Relaxed structures: P63/mmc Ti2AlC(0001) on Pnma Ca2Sn(100)

6 cells of Ti2AlC(0001) on 1 of Ca2Sn(100), with [1-100] along [010]; the film is strained by +4.1% and −4.7% in the plane and +0.4% along its normal. The learned potential PET-MAD placed the film on the substrate, for up to three pairs of terminations. DFT then relaxed up to 6 Å on each side of the interface, with the rest of the substrate held and the rest of the film rigid, and the same atoms of each slab alone.

The strained slab of P63/mmc Ti2AlC(0001) alone (12 Al, 12 C and 24 Ti atoms), relaxed in r2SCAN+rVV10:
48
Lattice="5.0405 0 0 0 9.5314 0 0 0 25.6" pbc="T T F"
Ti 3.174 0.442 7.117
Ti 0.653 2.031 7.117
Ti 3.173 3.62 7.117
Ti 0.653 5.208 7.117
Ti 3.174 6.797 7.117
Ti 0.653 8.385 7.117
C 4.873 0.443 8.238
C 2.353 2.031 8.238
C 4.873 3.62 8.238
C 2.353 5.208 8.238
C 4.873 6.797 8.238
C 2.353 8.385 8.238
Ti 1.528 0.443 9.419
Ti 4.048 2.031 9.419
Ti 1.528 3.62 9.419
Ti 4.048 5.208 9.419
Ti 1.528 6.797 9.419
Ti 4.048 8.385 9.419
Al 3.3 0.443 11.681
Al 0.78 2.032 11.681
Al 3.3 3.62 11.681
Al 0.78 5.209 11.681
Al 3.3 6.797 11.681
Al 0.78 8.386 11.681
Ti 1.593 0.44 13.939
Ti 4.113 2.028 13.939
Ti 1.593 3.617 13.939
Ti 4.113 5.205 13.939
Ti 1.593 6.794 13.939
Ti 4.113 8.383 13.939
C 4.939 0.44 15.09
C 2.418 2.029 15.09
C 4.939 3.618 15.09
C 2.418 5.206 15.09
C 4.939 6.795 15.09
C 2.418 8.383 15.09
Ti 3.244 0.44 16.25
Ti 0.724 2.028 16.25
Ti 3.244 3.617 16.25
Ti 0.724 5.205 16.25
Ti 3.244 6.794 16.25
Ti 0.724 8.382 16.25
Al 1.526 0.442 18.49
Al 4.046 2.03 18.49
Al 1.526 3.619 18.49
Al 4.046 5.208 18.49
Al 1.526 6.796 18.49
Al 4.046 8.385 18.49

The interface (12 Al, 12 C, 24 Ca, 12 Sn and 24 Ti atoms), relaxed in r2SCAN+rVV10:
84
Lattice="5.0405 0 0 0 9.5314 0 0 0 50.4" pbc="T T F"
Ca 1.26 7.791 7.589
Ca 1.258 3.996 8.073
Sn 3.782 5.948 8.722
Sn 1.26 1.107 9.137
Ca 3.781 9.007 9.828
Ca 3.786 3.029 10.714
Ca 1.264 6.538 11.177
Ca 1.26 0.686 12.275
Sn 1.26 3.724 12.986
Sn 3.78 8.49 12.979
Ca 3.78 5.442 13.717
Ca 3.78 1.751 14.78
Ca 1.26 7.78 15.138
Ca 1.26 4.089 16.201
Sn 1.26 1.042 16.94
Sn 3.78 5.807 16.933
Ca 3.78 8.855 17.671
Ca 3.78 3.015 18.734
Ca 1.26 6.517 19.092
Ca 1.26 0.676 20.155
Sn 1.26 3.724 20.893
Sn 3.78 8.49 20.886
Ca 3.78 5.442 21.625
Ca 3.78 1.751 22.688
Ca 1.26 7.78 23.045
Ca 1.26 4.089 24.108
Sn 1.26 1.042 24.847
Sn 3.78 5.807 24.84
Ca 3.777 8.865 25.555
Ca 3.8 2.826 26.409
Ca 1.273 6.706 26.807
Ca 1.227 0.65 28.255
Sn 1.289 3.751 28.28
Sn 3.713 8.554 28.721
Ca 3.782 5.514 28.8
Ca 3.73 2.214 30.068
Al 1.571 3.909 31.138
Al 2.414 9.044 31.34
Al 4.774 7.832 31.384
Al 0.93 1.44 31.636
Al 4.358 4.97 31.646
Al 2.094 6.451 31.588
Ti 2.876 1.48 33.68
Ti 0.335 3.148 33.686
Ti 0.366 9.395 33.726
Ti 2.835 4.721 33.779
Ti 0.357 6.271 33.792
Ti 2.915 7.823 33.768
C 3.689 3.091 34.841
C 1.191 1.505 34.858
C 1.16 4.681 34.928
C 3.699 6.265 34.949
C 1.199 7.862 34.91
C 3.709 9.455 34.864
Ti 4.534 1.512 36.004
Ti 2.004 3.075 36.022
Ti 2.016 9.46 36.034
Ti 4.512 4.669 36.064
Ti 1.999 6.278 36.083
Ti 4.534 7.873 36.067
Al 2.764 1.505 38.315
Al 0.244 3.094 38.315
Al 2.764 4.682 38.315
Al 0.244 6.271 38.315
Al 2.764 7.86 38.315
Al 0.244 9.448 38.315
Ti 4.477 1.505 40.578
Ti 1.957 3.093 40.578
Ti 4.477 4.682 40.578
Ti 1.957 6.27 40.578
Ti 4.477 7.859 40.578
Ti 1.957 9.447 40.578
C 1.134 1.504 41.732
C 3.654 3.093 41.732
C 1.134 4.682 41.732
C 3.654 6.27 41.732
C 1.134 7.859 41.732
C 3.654 9.447 41.732
Ti 2.824 1.503 42.884
Ti 0.304 3.092 42.884
Ti 2.824 4.68 42.884
Ti 0.304 6.269 42.884
Ti 2.824 7.857 42.884
Ti 0.304 9.446 42.884

The strained slab of P63/mmc Ti2AlC(0001) alone (12 Al, 12 C and 24 Ti atoms), relaxed in r2SCAN+rVV10:
48
Lattice="5.0405 0 0 0 9.5314 0 0 0 25.6" pbc="T T F"
Al 4.658 1.498 7.115
Al 2.138 3.086 7.115
Al 4.658 4.674 7.115
Al 2.137 6.263 7.115
Al 4.658 7.852 7.115
Al 2.138 9.441 7.115
Ti 2.921 1.496 9.334
Ti 0.401 3.085 9.334
Ti 2.921 4.674 9.334
Ti 0.401 6.262 9.334
Ti 2.921 7.851 9.334
Ti 0.401 9.44 9.334
C 1.233 1.496 10.505
C 3.753 3.085 10.505
C 1.233 4.674 10.505
C 3.753 6.262 10.505
C 1.233 7.851 10.505
C 3.753 9.439 10.505
Ti 4.579 1.496 11.65
Ti 2.059 3.085 11.65
Ti 4.579 4.673 11.65
Ti 2.059 6.262 11.65
Ti 4.579 7.851 11.65
Ti 2.059 9.439 11.65
Al 2.839 1.496 13.92
Al 0.319 3.084 13.92
Al 2.839 4.673 13.92
Al 0.319 6.261 13.92
Al 2.839 7.85 13.92
Al 0.319 9.438 13.92
Ti 4.552 1.495 16.183
Ti 2.032 3.083 16.183
Ti 4.552 4.672 16.183
Ti 2.032 6.261 16.183
Ti 4.552 7.849 16.183
Ti 2.032 9.438 16.183
C 1.208 1.495 17.337
C 3.728 3.083 17.337
C 1.208 4.672 17.337
C 3.728 6.26 17.337
C 1.208 7.849 17.337
C 3.728 9.438 17.337
Ti 2.899 1.493 18.489
Ti 0.379 3.082 18.489
Ti 2.899 4.67 18.489
Ti 0.379 6.259 18.489
Ti 2.899 7.848 18.489
Ti 0.379 9.436 18.489
